Relaxed surfaces of SiGe3 (P-4m2)

Miller indices refer to the conventional cell with roughly a = 4.0 Å, c = 5.6 Å. A slab's termination, or an adsorbate's site, needn't be the most stable one. Unless it was free, the lattice is the bulk crystal's, which may come from another functional.

A (311) slab (54 Ge and 18 Si atoms), relaxed in r2SCAN+rVV10 with the first 26 atoms held:
72
Lattice="10.4609 0 0 -0.0171 13.689 0 0 0 24.8853" pbc="T T F"
Si 1.496 0.002 10.612
Si 1.487 6.846 10.612
Ge 5.955 5.68 10.924
Ge 5.947 12.525 10.924
Ge 5.23 1.143 11.222
Ge 5.222 7.987 11.222
Ge 9.732 0.028 11.52
Ge 9.723 6.872 11.52
Si 8.965 2.284 11.832
Si 8.957 9.128 11.832
Ge 2.972 1.118 12.144
Ge 2.964 7.962 12.144
Ge 2.239 3.425 12.443
Ge 2.231 10.27 12.443
Ge 6.741 2.31 12.741
Ge 6.732 9.155 12.741
Si 5.974 4.566 13.053
Si 5.965 11.411 13.053
Ge 10.442 3.4 13.365
Ge 10.433 10.244 13.365
Ge 9.709 5.707 13.663
Ge 9.7 12.552 13.663
Ge 3.749 4.592 13.962
Ge 3.741 11.437 13.962
Si 2.991 0.004 14.274
Si 2.983 6.848 14.274
Ge 5.379 12.396 7.079
Ge 5.045 5.834 7.289
Ge 7.545 6.578 7.686
Ge 7.888 13.425 7.745
Ge 3.932 0.489 7.947
Si 10.361 12.807 7.883
Ge 3.629 7.578 8.17
Ge 0.796 3.508 8.287
Ge 1.192 7.839 8.266
Ge 1.475 0.985 8.4
Si 7.343 8.686 8.637
Ge 0.639 10.509 8.555
Si 7.522 1.91 8.675
Ge 5.204 2.332 9.034
Ge 5.104 9.307 9.046
Si 4.463 4.66 9.349
Si 4.444 11.614 9.329
Ge 9.133 3.381 9.657
Ge 8.929 10.171 9.679
Ge 8.205 5.707 9.939
Ge 8.186 12.484 10.055
Ge 2.175 4.513 10.189
Ge 2.183 11.457 10.273
Ge 7.494 5.636 14.547
Ge 7.444 12.508 14.631
Ge 6.693 7.924 14.884
Ge 6.627 1.158 14.956
Ge 0.778 13.66 15.222
Ge 0.722 6.783 15.273
Si 0.048 2.258 15.52
Si 10.434 9.109 15.51
Ge 4.321 1.305 15.877
Ge 8.207 2.674 16.019
Ge 4.545 7.508 15.97
Ge 8.125 9.545 16.008
Ge 3.811 9.875 16.175
Ge 3.794 3.757 16.278
Ge 1.541 10.603 16.519
Ge 1.287 3.991 16.638
Si 7.775 4.852 16.813
Ge 5.215 11.652 16.964
Si 7.616 11.668 16.953
Ge 10.222 5.742 17.482
Ge 1.296 12.773 17.521
Si 3.737 13.321 17.49
Ge 5.263 5.474 17.632

A (302) slab (27 Ge and 9 Si atoms), relaxed in r2SCAN+rVV10 with the first 14 atoms held:
36
Lattice="3.9554 0 0 0 18.531 0 0 0 24.6173" pbc="T T F"
Ge 1.978 4.597 10.514
Ge 1.978 18.524 10.527
Ge 0 1.284 11.136
Si 0 15.154 11.123
Ge 1.978 11.784 11.719
Ge 1.978 16.388 11.706
Si 0 8.414 12.315
Ge 0 13.075 12.329
Ge 1.978 5.044 12.912
Ge 1.978 9.648 12.898
Si 0 1.674 13.508
Ge 0 6.335 13.521
Ge 1.978 2.909 14.09
Ge 1.978 16.835 14.104
Ge 0 3.277 7.479
Ge 1.978 1.856 7.63
Ge 1.978 13.381 7.716
Si 0 16.709 8.039
Ge 1.978 17.996 8.044
Ge 0 14.474 8.76
Ge 1.978 6.614 9.065
Ge 1.978 11.393 9.226
Si 0 10.069 9.309
Si 0 3.355 9.942
Ge 0 7.793 9.941
Si 0 13.66 14.703
Ge 0 18.12 14.695
Ge 1.978 9.967 15.407
Ge 0 11.377 15.374
Ge 1.978 14.791 15.514
Si 0 6.918 15.887
Ge 1.978 3.262 16.592
Ge 0 4.675 16.67
Si 0 0.574 16.839
Ge 1.978 7.961 16.891
Ge 1.978 1.228 18.085

A (223) slab (60 Ge and 20 Si atoms), relaxed in r2SCAN+rVV10:
80
Lattice="5.5938 0 0 0 27.9436 0 0 0 25.0819" pbc="T T F"
Si 0.101 24.884 7.193
Ge 4.873 1.417 7.315
Ge 2.135 13.203 7.427
Ge 1.378 8.86 7.505
Ge 3.923 18.578 7.809
Ge 4.506 26.976 7.77
Ge 1.524 4.549 8.002
Si 2.609 10.934 8.097
Ge 4.441 23.019 8.144
Ge 5.185 20.707 8.347
Ge 2.508 6.811 8.412
Si 3.004 2.604 8.675
Ge 4.047 14.524 8.834
Si 5.106 16.714 8.869
Ge 1.192 0.998 9.018
Ge 0.313 12.897 9.193
Ge 2.558 26.903 9.209
Ge 1.188 24.848 9.407
Ge 4.518 10.888 9.469
Si 0.224 8.896 9.664
Si 2.658 22.971 9.739
Ge 4.407 6.955 9.929
Ge 1.397 20.934 9.956
Ge 0.199 4.928 10.145
Ge 2.807 18.896 10.077
Ge 1.374 16.876 10.405
Ge 4.242 3.051 10.672
Si 2.881 15.03 10.905
Si 5.568 1.126 11.062
Ge 4.042 27.191 11.212
Ge 1.518 13.122 11.285
Ge 5.43 25.184 11.42
Ge 3.024 11.187 11.454
Ge 1.6 9.188 11.608
Ge 4.082 23.161 11.695
Si 2.941 7.219 11.871
Si 5.508 21.21 11.865
Ge 4.165 19.238 12.098
Ge 1.462 5.331 12.229
Ge 0.027 17.288 12.455
Ge 2.824 3.364 12.627
Ge 4.259 15.321 12.853
Ge 1.368 1.414 12.984
Si 0.144 13.434 13.211
Si 2.711 27.386 13.216
Ge 1.285 25.434 13.387
Ge 4.397 11.464 13.474
Ge 0.227 9.466 13.628
Ge 2.633 23.411 13.662
Ge 4.315 7.53 13.797
Ge 1.245 21.405 13.87
Si 2.771 19.526 14.02
Si 0.084 5.622 14.177
Ge 1.445 17.601 14.41
Ge 4.171 3.776 14.677
Ge 2.996 15.724 14.937
Ge 0.01 1.756 15.004
Ge 4.194 27.662 15.126
Ge 1.61 13.697 15.153
Si 5.455 25.625 15.343
Si 3.021 11.756 15.418
Ge 1.721 9.764 15.612
Ge 3.985 23.748 15.675
Ge 3.11 7.755 15.889
Ge 5.355 21.692 15.873
Ge 3.989 19.654 16.064
Si 2.309 3.938 16.213
Ge 1.25 6.129 16.248
Si 0.207 18.048 16.407
Ge 5.305 13.841 16.67
Ge 2.388 27.889 16.735
Ge 1.644 25.577 16.938
Si 5.406 9.719 16.985
Ge 4.321 16.103 17.08
Ge 1.126 2.074 17.273
Ge 1.709 21.62 17.312
Ge 4.175 11.792 17.577
Ge 4.932 7.449 17.654
Ge 2.076 19.235 17.767
Si 2.898 23.712 17.889

A (221) slab (24 Ge and 8 Si atoms), relaxed in r2SCAN+rVV10 with the first 12 atoms held:
32
Lattice="5.5938 0 0 2.7969 11.5165 0 0 0 24.4212" pbc="T T F"
Ge 5.594 2.03 10.341
Ge 4.195 9.173 10.688
Si 2.797 4.739 11.02
Ge 4.195 0.305 11.351
Ge 5.594 7.449 11.698
Ge 1.398 3.075 12.045
Si 2.797 10.158 12.376
Ge 4.195 5.724 12.708
Ge 2.797 1.351 13.055
Ge 6.992 8.494 13.401
Si 5.594 4.06 13.733
Ge 4.195 11.143 14.065
Ge 4.661 7.652 7.143
Ge 3.142 2.191 7.318
Si 4.627 0.231 7.751
Ge 6.597 9.481 7.881
Ge 1.289 0.907 8.559
Si 5.231 5.809 8.599
Ge 2.866 8.159 8.906
Ge 4.103 3.684 9.224
Si 5.538 10.842 9.663
Ge 7.071 6.411 9.983
Ge 2.727 6.762 14.441
Ge 4.277 2.375 14.728
Si 5.665 9.551 15.18
Ge 1.319 5 15.496
Ge 5.679 0.699 15.866
Ge 4.592 7.399 15.878
Si 3.166 3.709 16.457
Ge 2.347 1.424 16.786
Ge 6.662 10.887 17.097
Ge 5.09 5.419 17.292

A (113) slab (21 Ge and 7 Si atoms), relaxed in r2SCAN+rVV10 with the first 10 atoms held:
28
Lattice="5.5938 0 0 2.7969 10.08 0 0 0 24.3358" pbc="T T F"
Ge 6.992 6.598 10.463
Si 2.797 8.519 10.825
Ge 4.195 0.36 11.186
Ge 5.594 2.315 11.6
Ge 4.195 4.27 12.013
Si 5.594 6.191 12.375
Ge 4.195 8.111 12.736
Ge 5.594 10.067 13.15
Ge 1.398 1.942 13.563
Si 2.797 3.863 13.925
Ge 7.776 8.57 7.009
Ge 4.162 5.224 7.646
Ge 4.481 0.803 7.82
Si 5.234 3.088 8.163
Ge 5.848 7.141 8.337
Ge 4.052 8.855 8.842
Si 2.634 0.706 9.319
Ge 1.473 2.771 9.638
Ge 2.966 4.712 9.92
Ge 6.914 5.734 14.366
Ge 2.856 7.65 14.768
Ge 7.18 9.734 15.114
Si 5.737 1.632 15.548
Ge 3.965 3.278 15.955
Ge 5.072 5.59 16.061
Si 5.267 9.669 16.487
Ge 3.971 7.603 17.063
Ge 1.979 1.811 17.235
